Relaxed structures: F-43m GaAs(110) on P3121 Se(10-10)

4 cells of GaAs(110) on 4 of Se(10-10), with [1-1-2] along [1-21-3]; the film is strained by +0.5% and −4.3% in the plane and +1.3% along its normal. The learned potential PET-MAD placed the film on the substrate, for up to three pairs of terminations. DFT then relaxed up to 6 Å on each side of the interface, with the rest of the substrate held and the rest of the film rigid, and the same atoms of each slab alone.

The interface (48 As, 48 Ga and 72 Se atoms), relaxed in r2SCAN+rVV10:
168
Lattice="4.312 5.0312 0 -8.6239 10.0624 0 0 0 60.48" pbc="T T F"
Se -1.71 4.926 7.541
Se 2.602 4.926 7.541
Se -6.022 9.957 7.541
Se -1.71 9.957 7.541
Se 1.185 1.598 8.32
Se -3.128 6.629 8.32
Se 1.185 6.629 8.32
Se -3.127 11.66 8.32
Se -1.692 3.26 9.236
Se 2.619 3.26 9.236
Se -6.005 8.291 9.236
Se -1.693 8.291 9.236
Se -3.856 5.018 11.42
Se 0.455 5.018 11.42
Se -8.168 10.05 11.42
Se -3.856 10.05 11.42
Se -0.982 1.677 12.265
Se -5.294 6.708 12.265
Se -0.982 6.708 12.265
Se -5.294 11.739 12.265
Se 0.491 3.354 13.116
Se -3.821 8.385 13.116
Se 0.491 8.385 13.116
Se -3.821 13.417 13.116
Se -1.665 5.031 15.149
Se 2.647 5.031 15.149
Se -5.977 10.062 15.149
Se -1.665 10.062 15.149
Se 1.174 1.677 16
Se -3.138 6.708 16
Se 1.174 6.708 16
Se -3.138 11.739 16
Se -1.665 3.354 16.85
Se 2.647 3.354 16.85
Se -5.977 8.385 16.85
Se -1.665 8.385 16.85
Se -3.821 5.031 18.883
Se 0.491 5.031 18.883
Se -8.133 10.062 18.883
Se -3.821 10.062 18.883
Se -0.982 1.677 19.734
Se -5.294 6.708 19.734
Se -0.982 6.708 19.734
Se -5.294 11.739 19.734
Se 0.491 3.354 20.585
Se -3.821 8.385 20.585
Se 0.491 8.385 20.585
Se -3.821 13.417 20.585
Se -1.665 5.031 22.617
Se 2.647 5.031 22.617
Se -5.977 10.062 22.617
Se -1.665 10.062 22.617
Se 1.197 1.662 23.516
Se -3.137 6.722 23.455
Se 1.169 6.695 23.471
Se -3.091 11.741 23.557
Se -1.657 3.333 24.3
Se 2.651 3.354 24.31
Se -5.949 8.421 24.342
Se -1.646 8.394 24.313
Se -3.672 5.04 26.102
Se 0.416 4.994 26.594
Se -5.306 6.463 27.003
Se -0.948 6.841 26.973
Se -4.191 9.984 27.114
Se -6.253 10.952 27.483
Se 3.306 4.184 27.658
Se 0.748 8.347 27.745
Se -0.36 3.256 28.105
Se -3.981 7.936 28.339
Se -3.754 12.854 28.898
Se 3.107 5.868 29.206
Ga -6.011 11.561 29.929
As -1.85 10.381 30.204
As 0.745 3.077 30.306
As -0.833 6.55 30.286
As -6.999 9.244 30.536
Ga 1.228 5.393 30.677
Ga -5.251 7.519 30.664
Ga -0.113 8.787 30.657
As -4.944 11.631 32.305
Ga -0.759 2.673 32.36
As -2.723 4.142 32.38
Ga -2.927 10.22 32.384
Ga -1.867 6.398 32.452
As -3.751 7.945 32.501
Ga -4.12 13.894 32.503
As 2.698 5.466 32.586
As 0.529 2.928 34.439
Ga -6.206 11.437 34.423
Ga 1.322 5.184 34.533
As -0.579 6.676 34.493
Ga -5.132 7.656 34.485
Ga 0.276 8.914 34.453
As -7.04 9.177 34.478
As -1.645 10.44 34.461
Ga -0.817 2.633 36.496
As -2.718 4.162 36.495
As 2.672 5.42 36.495
Ga -1.895 6.406 36.496
As -3.796 7.936 36.495
Ga -2.973 10.18 36.496
As -4.874 11.709 36.495
Ga -4.051 13.953 36.496
As 0.516 2.904 38.518
Ga 1.339 5.149 38.518
As -0.562 6.678 38.518
Ga -5.129 7.664 38.518
Ga 0.261 8.922 38.518
As -7.03 9.193 38.518
As -1.64 10.451 38.518
Ga -6.207 11.438 38.518
Ga -0.817 2.633 40.541
As -2.718 4.162 40.54
As 2.672 5.42 40.54
Ga -1.895 6.406 40.541
As -3.796 7.936 40.54
Ga -2.973 10.18 40.541
As -4.874 11.709 40.54
Ga -4.051 13.953 40.541
As 0.516 2.904 42.563
Ga 1.339 5.149 42.564
As -0.562 6.678 42.563
Ga -5.129 7.664 42.564
Ga 0.261 8.922 42.564
As -7.03 9.193 42.563
As -1.64 10.451 42.563
Ga -6.207 11.438 42.564
Ga -0.817 2.633 44.587
As -2.718 4.162 44.586
As 2.672 5.42 44.586
Ga -1.895 6.406 44.587
As -3.796 7.936 44.586
Ga -2.973 10.18 44.587
As -4.874 11.709 44.586
Ga -4.051 13.953 44.587
As 0.516 2.904 46.609
Ga 1.339 5.149 46.61
As -0.562 6.678 46.609
Ga -5.129 7.664 46.61
Ga 0.261 8.922 46.61
As -7.03 9.193 46.609
As -1.64 10.451 46.609
Ga -6.207 11.438 46.61
Ga -0.831 2.631 48.61
As -2.741 4.155 48.649
As 2.649 5.412 48.649
Ga -1.909 6.404 48.61
As -3.819 7.928 48.649
Ga -2.987 10.177 48.61
As -4.897 11.701 48.649
Ga -4.065 13.951 48.61
As 0.523 2.89 50.627
As -0.555 6.663 50.627
As -7.023 9.179 50.627
As -1.633 10.437 50.627
Ga 1.361 5.138 50.746
Ga -5.107 7.653 50.746
Ga 0.283 8.911 50.746
Ga -6.185 11.427 50.746
Ga -1.214 2.512 52.251
Ga -2.292 6.286 52.251
Ga -3.37 10.059 52.251
Ga -4.448 13.832 52.251
As -2.905 4.081 52.939
As 2.485 5.339 52.939
As -3.983 7.855 52.939
As -5.061 11.628 52.939

The strained slab of F-43m GaAs(110) alone (48 As and 48 Ga atoms), relaxed in r2SCAN+rVV10:
96
Lattice="4.312 5.0312 0 -8.6239 10.0624 0 0 0 35.84" pbc="T T F"
As 0.33 2.842 6.533
As -0.75 6.613 6.532
As -7.215 9.13 6.534
As -1.826 10.386 6.533
Ga 0.945 5.045 7.224
Ga -5.523 7.558 7.223
Ga -0.133 8.816 7.223
Ga -6.601 11.334 7.224
Ga -0.794 2.645 8.725
Ga -1.872 6.418 8.725
Ga -2.95 10.191 8.725
Ga -4.028 13.965 8.726
As -2.711 4.165 8.845
As 2.679 5.424 8.845
As -3.789 7.938 8.845
As -4.867 11.712 8.845
As 0.493 2.91 10.816
As -0.585 6.683 10.816
As -7.052 9.198 10.816
As -1.663 10.456 10.816
Ga 1.326 5.162 10.865
Ga -5.142 7.677 10.865
Ga 0.248 8.935 10.865
Ga -6.22 11.451 10.866
Ga -0.816 2.645 12.864
As -2.717 4.174 12.863
As 2.673 5.432 12.863
Ga -1.894 6.418 12.864
As -3.795 7.948 12.863
Ga -2.972 10.192 12.864
As -4.873 11.721 12.863
Ga -4.05 13.965 12.864
As 0.517 2.916 14.886
Ga 1.34 5.161 14.887
As -0.561 6.69 14.886
Ga -5.128 7.676 14.887
Ga 0.262 8.934 14.887
As -7.029 9.205 14.886
As -1.639 10.463 14.886
Ga -6.206 11.45 14.887
Ga -0.816 2.645 16.91
As -2.717 4.174 16.909
As 2.673 5.432 16.909
Ga -1.894 6.418 16.91
As -3.795 7.948 16.909
Ga -2.972 10.192 16.91
As -4.873 11.721 16.909
Ga -4.05 13.965 16.91
As 0.517 2.916 18.932
Ga 1.34 5.161 18.932
As -0.561 6.69 18.932
Ga -5.128 7.676 18.932
Ga 0.262 8.934 18.932
As -7.029 9.205 18.932
As -1.639 10.463 18.932
Ga -6.206 11.45 18.932
Ga -0.816 2.645 20.955
As -2.717 4.174 20.954
As 2.673 5.432 20.954
Ga -1.894 6.418 20.955
As -3.795 7.948 20.954
Ga -2.972 10.192 20.955
As -4.873 11.721 20.954
Ga -4.05 13.965 20.955
As 0.517 2.916 22.977
Ga 1.34 5.161 22.978
As -0.561 6.69 22.977
Ga -5.128 7.676 22.978
Ga 0.262 8.934 22.978
As -7.029 9.205 22.977
As -1.639 10.463 22.977
Ga -6.206 11.45 22.978
Ga -0.83 2.643 24.978
As -2.739 4.167 25.018
As 2.651 5.425 25.018
Ga -1.907 6.416 24.978
As -3.817 7.94 25.018
Ga -2.986 10.189 24.978
As -4.895 11.713 25.018
Ga -4.063 13.963 24.978
As 0.525 2.902 26.995
As -0.553 6.675 26.995
As -7.021 9.191 26.995
As -1.631 10.449 26.995
Ga 1.362 5.15 27.114
Ga -5.106 7.665 27.114
Ga 0.284 8.923 27.114
Ga -6.184 11.439 27.114
Ga -1.213 2.524 28.619
Ga -2.291 6.298 28.619
Ga -3.369 10.071 28.619
Ga -4.447 13.845 28.619
As -2.904 4.093 29.307
As 2.486 5.351 29.307
As -3.982 7.867 29.307
As -5.06 11.64 29.307
